Relaxed point defects in SnGe3 (P-4m2)

Each is one defect in a periodic cell, named by the atoms that it adds and removes. Nearby atoms may have rearranged, and its site needn't be the most stable one. Unless it was free, the lattice is the bulk crystal's, which may come from another functional.

Ni in place of one Sn atom (Ge36NiSn11), relaxed in r2SCAN:
48
Lattice="-4.1701 -8.3402 -5.9291 8.3402 -4.1701 -5.9291 -8.3402 8.3402 23.7163" pbc="T T T"
Ge 2.098 -10.437 -8.904
Ge 2.01 -8.349 -7.512
Sn -0.17 -8.347 -5.955
Ni -4.153 -8.331 -5.919
Sn 4.119 -8.328 -5.919
Ge -0.029 -6.27 -4.348
Ge 4.183 -6.237 -4.328
Ge -2.131 -6.273 -2.981
Ge 2.066 -6.257 -2.973
Ge -2.117 -4.167 -1.589
Ge 2.034 -4.161 -1.6
Sn -0.027 -4.05 0.027
Sn 4.128 -4.149 -0.013
Ge 0.014 -1.78 1.487
Ge -4.164 -6.255 1.593
Ge 0.03 -6.215 1.6
Ge 4.148 -2.07 1.59
Ge -2.046 -2.055 2.943
Ge -2.06 -6.247 2.966
Ge 2.061 -2.062 2.955
Ge -6.254 -4.173 4.338
Ge -2.051 -4.153 4.333
Ge -2.111 0.006 4.352
Ge 2.091 0.001 4.36
Sn -4.157 -4.163 5.914
Sn -0.018 -0.005 5.939
Ge -4.173 -2.066 7.493
Ge -0.007 -2.101 7.532
Ge -6.217 -2.099 8.92
Ge -2.119 -2.125 8.904
Ge -2.091 2.081 8.889
Ge -6.223 0.003 10.269
Ge -2.075 -0.025 10.258
Sn -4.14 -0.115 11.885
Sn -8.31 -0.011 11.862
Sn -4.161 4.17 11.873
Ge -4.197 -2.384 13.353
Ge 0 2.062 13.41
Ge -8.336 -2.089 13.463
Ge -4.145 2.045 13.463
Ge -6.247 2.076 14.823
Ge -2.048 2.112 14.852
Ge -6.154 4.168 16.201
Ge -10.762 -0.03 16.27
Ge -1.744 4.187 16.302
Sn -8.296 4.145 17.758
Sn -4.011 4.176 17.785
Ge -6.29 6.265 20.747

Ni in place of one Ge atom (Ge35NiSn12), relaxed in r2SCAN:
48
Lattice="-4.1701 -8.3402 -5.9291 8.3402 -4.1701 -5.9291 -8.3402 8.3402 23.7163" pbc="T T T"
Ni 4.166 -10.419 -10.001
Ge 2.057 -10.428 -9.097
Ge 2.083 -8.388 -7.596
Sn 4.16 -8.36 -5.975
Sn 0.022 -8.349 -5.948
Ge 0.108 -6.265 -4.354
Ge 4.209 -6.264 -4.381
Ge -2.06 -6.265 -3.169
Ge 2.152 -6.262 -2.969
Ge -2.087 -4.223 -1.646
Ge 2.093 -4.172 -1.586
Sn -0.006 -4.149 -0.019
Ge -4.186 -6.268 1.57
Ge 0.001 -6.258 1.581
Ge 4.179 -2.087 1.589
Ge 0.026 -2.03 1.596
Ge -2.093 -6.254 2.941
Ge -2.068 -2.08 2.952
Ge 2.115 -2.1 2.999
Ge -6.242 -4.177 4.341
Ge -2.092 -4.169 4.324
Ge -2.09 0.042 4.27
Ge 2.092 0.041 4.282
Sn -4.165 -4.172 5.939
Sn -0.017 -4.179 5.92
Sn -4.152 0.008 5.92
Sn -0.004 0.012 5.872
Ge -4.162 -2.078 7.516
Ge -0.007 -2.072 7.48
Ge -6.253 -2.08 8.904
Ge -2.074 -2.078 8.896
Ge -2.092 2.064 8.915
Ge -6.216 -0.031 10.327
Ge -2.122 -0.031 10.323
Sn -4.174 4.141 11.838
Sn -4.161 -3.916 12.033
Sn -4.164 -0.244 12.021
Ge -8.458 -2.067 13.465
Ge -4.177 2.027 13.458
Ge -0.041 2.084 13.456
Ge -6.273 2.08 14.809
Ge -2.095 2.1 14.871
Ge -6.26 4.175 16.177
Ge -10.467 0.042 16.254
Ge -2.052 4.21 16.264
Sn -8.332 4.164 17.788
Sn -4.194 4.195 17.79
Ge -6.34 6.276 20.799

Ag in place of one Sn atom (AgGe36Sn11), relaxed in r2SCAN:
48
Lattice="-4.1701 -8.3402 -5.9291 8.3402 -4.1701 -5.9291 -8.3402 8.3402 23.7163" pbc="T T T"
Ge 2.08 -10.421 -8.866
Ge 2.012 -8.335 -7.49
Ag -4.149 -8.341 -5.92
Sn -0.157 -8.334 -5.941
Sn 4.122 -8.327 -5.907
Ge -0.032 -6.253 -4.344
Ge 4.18 -6.238 -4.322
Ge 2.064 -6.247 -2.971
Ge -2.099 -6.237 -2.934
Ge 2.044 -4.151 -1.598
Ge -2.11 -4.143 -1.555
Sn 4.132 -4.146 -0.01
Sn -0.014 -4.046 0.032
Ge -4.173 -6.254 1.6
Ge 0.012 -6.212 1.579
Ge 4.141 -2.07 1.589
Ge 0.006 -1.93 1.637
Ge -2.065 -6.25 2.965
Ge -2.077 -2.083 2.995
Ge 2.085 -2.082 3.001
Ge -6.259 -4.168 4.336
Ge -2.074 -4.179 4.362
Ge -2.111 0.006 4.365
Ge 2.1 0.011 4.365
Sn -4.176 -4.175 5.926
Sn -0.004 0.012 5.929
Ge -4.17 -2.066 7.481
Ge 0.016 -2.085 7.5
Ge -6.235 -2.077 8.873
Ge -2.088 -2.097 8.856
Ge -2.102 2.083 8.892
Ge -6.222 -0.021 10.285
Ge -2.08 -0.025 10.253
Sn -4.141 -0.121 11.886
Sn -8.316 -0.012 11.859
Sn -4.159 4.171 11.875
Ge -8.311 -2.103 13.433
Ge -4.16 2.039 13.436
Ge 0 2.052 13.406
Ge -4.182 -2.243 13.49
Ge -6.244 2.071 14.819
Ge -2.07 2.076 14.806
Ge -10.599 -0.017 16.132
Ge -6.175 4.163 16.193
Ge -1.9 4.174 16.155
Sn -8.306 4.146 17.748
Sn -4.028 4.159 17.763
Ge -6.258 6.245 20.704

Ag in place of one Ge atom (AgGe35Sn12), relaxed in r2SCAN:
48
Lattice="-4.1701 -8.3402 -5.9291 8.3402 -4.1701 -5.9291 -8.3402 8.3402 23.7163" pbc="T T T"
Ag 4.168 -10.412 -10.061
Ge 1.95 -10.447 -8.933
Ge 2.047 -8.378 -7.537
Sn 4.162 -8.348 -5.965
Sn -0.004 -8.322 -5.901
Ge 4.22 -6.266 -4.36
Ge 0.107 -6.246 -4.31
Ge 2.167 -6.254 -2.955
Ge -1.959 -6.244 -2.998
Ge -2.058 -4.187 -1.586
Ge 2.089 -4.163 -1.576
Sn 0.009 -4.128 0.018
Ge -4.161 -6.254 1.566
Ge -0.004 -6.258 1.575
Ge 4.182 -2.08 1.598
Ge 0.029 -1.987 1.595
Ge -2.084 -6.259 2.952
Ge -2.061 -2.069 2.967
Ge 2.111 -2.059 2.987
Ge -6.242 -4.173 4.346
Ge -2.078 -4.169 4.326
Ge -2.127 0.017 4.339
Ge 2.12 0.032 4.338
Sn -4.159 -4.172 5.932
Sn -0.001 0.02 5.885
Sn -4.182 -0.005 5.962
Ge -4.18 -2.096 7.529
Ge 0 -2.074 7.471
Ge -6.274 -2.093 8.888
Ge -2.069 -2.079 8.868
Ge -2.065 2.095 8.886
Ge -6.271 -0.014 10.262
Ge -2.066 -0.005 10.254
Sn -4.184 -4.044 11.832
Sn -4.161 -0.115 11.812
Sn -8.351 -0.018 11.86
Sn -4.155 4.122 11.868
Ge -4.19 1.984 13.447
Ge -0.046 2.081 13.442
Ge -8.448 -2.084 13.467
Ge -6.28 2.058 14.814
Ge -2.108 2.06 14.833
Ge -10.419 0.027 16.2
Ge -6.255 4.16 16.18
Ge -2.114 4.171 16.197
Sn -8.329 4.155 17.789
Sn -4.193 4.177 17.798
Ge -6.338 6.259 20.77

Mo in place of one Sn atom (Ge36MoSn11, net moment 2 μB), relaxed in r2SCAN:
48
Lattice="-4.1701 -8.3402 -5.9291 8.3402 -4.1701 -5.9291 -8.3402 8.3402 23.7163" pbc="T T T"
Ge 2.085 -10.429 -8.893
Ge 2.055 -8.342 -7.509
Sn -0.065 -8.342 -5.936
Sn 4.15 -8.337 -5.923
Ge -0.005 -6.26 -4.343
Ge 4.17 -6.251 -4.333
Ge -2.09 -6.26 -2.964
Ge 2.078 -6.255 -2.966
Ge -2.101 -4.171 -1.587
Ge 2.067 -4.166 -1.592
Sn 4.153 -4.16 -0.003
Sn -0.01 -4.119 0.005
Ge -4.167 -6.256 1.591
Ge 0.006 -6.236 1.586
Ge 4.165 -2.079 1.591
Ge -0.001 -1.966 1.558
Ge -2.076 -6.252 2.967
Ge -2.081 -2.079 2.965
Ge 2.083 -2.079 2.966
Ge -6.252 -4.169 4.343
Ge -2.075 -4.166 4.346
Ge -2.098 0.002 4.349
Ge 2.09 0 4.351
Sn -8.334 -4.169 5.934
Sn -4.167 -4.167 5.929
Sn -0.005 0.001 5.93
Ge -4.169 -2.074 7.507
Ge 0.002 -2.087 7.517
Ge -6.244 -2.084 8.895
Ge -2.09 -2.091 8.891
Ge -2.085 2.086 8.893
Ge -6.243 0.001 10.271
Ge -2.075 -0.004 10.264
Sn -4.154 -0.051 11.862
Sn -8.328 -0.004 11.86
Ge -4.174 -2.201 13.417
Ge -4.167 2.064 13.444
Ge 0 2.074 13.432
Ge -8.34 -2.088 13.45
Ge -6.252 2.08 14.823
Ge -2.077 2.082 14.822
Ge -10.551 -0.002 16.224
Ge -6.217 4.169 16.201
Ge -1.968 4.169 16.223
Sn -8.32 4.16 17.778
Sn -4.11 4.167 17.787
Mo -0.004 4.171 17.785
Ge -6.265 6.256 20.747

Mo in place of one Ge atom (Ge35MoSn12, net moment 2 μB), relaxed in r2SCAN:
48
Lattice="-4.1701 -8.3402 -5.9291 8.3402 -4.1701 -5.9291 -8.3402 8.3402 23.7163" pbc="T T T"
Ge 2.038 -10.428 -8.896
Ge 2.086 -8.344 -7.517
Sn 0.01 -8.332 -5.917
Ge 0.042 -6.253 -4.308
Ge 4.201 -6.25 -4.346
Mo -2.085 -6.256 -2.971
Ge 2.132 -6.256 -2.963
Ge 2.089 -4.173 -1.58
Ge -2.087 -4.136 -1.622
Sn -4.16 -4.166 -0.006
Sn -0.009 -4.163 -0.009
Ge -4.166 -6.257 1.577
Ge -0.004 -6.257 1.571
Ge 0.014 -2.082 1.584
Ge 4.179 -2.087 1.591
Ge -2.084 -6.254 2.956
Ge -2.065 -2.083 2.964
Ge 2.094 -2.124 2.965
Ge -6.249 -4.17 4.344
Ge -2.085 -4.17 4.336
Ge -2.084 0 4.342
Ge 2.082 -0.034 4.308
Sn -4.166 -4.171 5.929
Sn -0.008 -4.17 5.93
Sn -4.164 -0.001 5.933
Sn 0.008 -0.008 5.924
Sn 4.162 -0.008 5.916
Ge -4.167 -2.087 7.519
Ge -0.007 -2.088 7.521
Ge -6.259 -2.084 8.879
Ge -2.087 -2.086 8.904
Ge -2.076 2.082 8.897
Ge -6.264 -0.022 10.272
Ge -2.082 -0.002 10.283
Sn -4.177 -4.157 11.864
Sn -4.177 -0.01 11.859
Ge -8.378 -2.082 13.447
Ge -4.174 2.083 13.442
Ge -0.008 2.088 13.449
Ge -4.211 -2.083 13.477
Ge -6.258 2.083 14.822
Ge -2.091 2.125 14.822
Ge -10.424 0.004 16.217
Ge -6.256 4.173 16.194
Ge -2.093 4.193 16.202
Sn -8.333 4.163 17.797
Sn -4.177 4.175 17.787
Ge -6.274 6.257 20.767

V in place of one Sn atom (Ge36Sn11V, net moment 2 μB), relaxed in r2SCAN:
48
Lattice="-4.1701 -8.3402 -5.9291 8.3402 -4.1701 -5.9291 -8.3402 8.3402 23.7163" pbc="T T T"
Ge 2.103 -10.417 -8.89
Ge 2.047 -8.34 -7.495
Sn -0.091 -8.337 -5.956
Sn 4.156 -8.329 -5.924
V 8.337 -4.169 -5.927
Ge -0.016 -6.262 -4.341
Ge 4.175 -6.241 -4.328
Ge -2.099 -6.24 -2.955
Ge 2.077 -6.248 -2.97
Ge -2.087 -4.157 -1.579
Ge 2.061 -4.158 -1.592
Sn 4.152 -4.159 -0.005
Sn -0.01 -4.087 0.028
Ge -4.172 -6.254 1.595
Ge 0.005 -6.224 1.574
Ge 4.151 -2.072 1.59
Ge 0.003 -1.937 1.575
Ge -2.075 -6.252 2.964
Ge -2.066 -2.09 2.969
Ge 2.069 -2.095 2.976
Ge -6.257 -4.168 4.341
Ge -2.1 0.003 4.348
Ge 2.098 0.004 4.342
Ge -2.082 -4.171 4.356
Sn -4.173 -4.172 5.934
Sn 0.003 0.004 5.921
Ge -4.174 -2.072 7.511
Ge 0.007 -2.083 7.511
Ge -6.26 -2.098 8.893
Ge -2.079 -2.105 8.884
Ge -2.097 2.083 8.89
Ge -6.233 -0.013 10.274
Ge -2.088 -0.014 10.261
Sn -4.159 -0.082 11.885
Sn -8.322 -0.011 11.858
Sn -4.171 4.171 11.868
Ge -4.166 -2.229 13.434
Ge -8.326 -2.102 13.446
Ge -4.165 2.053 13.431
Ge 0 2.067 13.439
Ge -6.246 2.077 14.821
Ge -2.089 2.093 14.82
Ge -10.581 -0.004 16.212
Ge -6.216 4.166 16.204
Ge -1.935 4.166 16.209
Sn -8.326 4.16 17.769
Sn -4.08 4.166 17.756
Ge -6.245 6.267 20.739

V in place of one Ge atom (Ge35Sn12V, net moment 2.1 μB), relaxed in r2SCAN:
48
Lattice="-4.1701 -8.3402 -5.9291 8.3402 -4.1701 -5.9291 -8.3402 8.3402 23.7163" pbc="T T T"
Ge 2.035 -10.428 -8.921
Ge 2.083 -8.355 -7.518
Sn 0.021 -8.313 -5.911
Sn 4.196 -8.326 -5.947
Ge 0.044 -6.254 -4.286
Ge 4.209 -6.253 -4.337
V -2.086 -6.256 -2.967
Ge 2.139 -6.251 -2.978
Ge 2.082 -4.174 -1.577
Ge -2.085 -4.138 -1.635
Sn -0.029 -4.147 -0.015
Ge -4.167 -6.257 1.57
Ge 0.001 -6.254 1.555
Ge 0.032 -2.077 1.587
Ge 4.178 -2.082 1.594
Ge -2.076 -6.253 2.944
Ge -2.05 -2.078 2.959
Ge 2.097 -2.12 2.982
Ge -6.251 -4.165 4.343
Ge -2.083 -4.169 4.334
Ge -2.081 0.006 4.344
Ge 2.088 -0.035 4.296
Sn -4.167 -4.175 5.928
Sn -0.001 -4.171 5.926
Sn -4.165 0.005 5.93
Sn 0.029 -0.019 5.914
Sn 4.146 -0.021 5.911
Ge -4.167 -2.085 7.519
Ge -0.014 -2.089 7.529
Ge -6.266 -2.085 8.879
Ge -2.09 -2.09 8.913
Ge -2.072 2.079 8.897
Ge -6.257 -0.022 10.261
Ge -2.082 -0.002 10.295
Sn -4.194 -4.14 11.871
Sn -4.189 -0.029 11.867
Ge -4.168 2.079 13.443
Ge -8.396 -2.084 13.453
Ge -4.211 -2.085 13.494
Ge -0.023 2.083 13.451
Ge -6.255 2.079 14.82
Ge -2.103 2.12 14.841
Ge -10.43 0 16.233
Ge -6.258 4.177 16.188
Ge -2.092 4.193 16.191
Sn -8.321 4.144 17.804
Sn -4.175 4.173 17.783
Ge -6.289 6.26 20.768
